Relaxed crystal structures

CdNpO4 (Cmmm), relaxed in r2SCAN:
{"group": "Cmmm", "cell": {"a": 6.839, "b": 7.054, "c": 3.493}, "sites": [["Cd", "2a", 0, 0, 0], ["Np", "2c", 0.5, 0, 0.5], ["O", "4h", 0.2192, 0, 0.5], ["O", "4i", 0, 0.3195, 0]]}

CdNpO4 (C2/m), relaxed in r2SCAN:
{"group": "C2/m", "cell": {"a": 6.35, "b": 4.122, "c": 6.26, "beta": 112.6}, "sites": [["Cd", "2a", 0, 0, 0], ["Np", "2d", 0, 0.5, 0.5], ["O", "4i", 0.144, 0, 0.4144], ["O", "4i", 0.3953, 0, 0.1609]]}

CdUO4 (R-3m), relaxed in r2SCAN:
{"group": "R-3m", "cell": {"a": 3.851, "c": 17.637}, "sites": [["Cd", "3a", 0, 0, 0], ["U", "3b", 0, 0, 0.5], ["O", "6c", 0, 0, 0.1378], ["O", "6c", 0, 0, 0.3872]]}
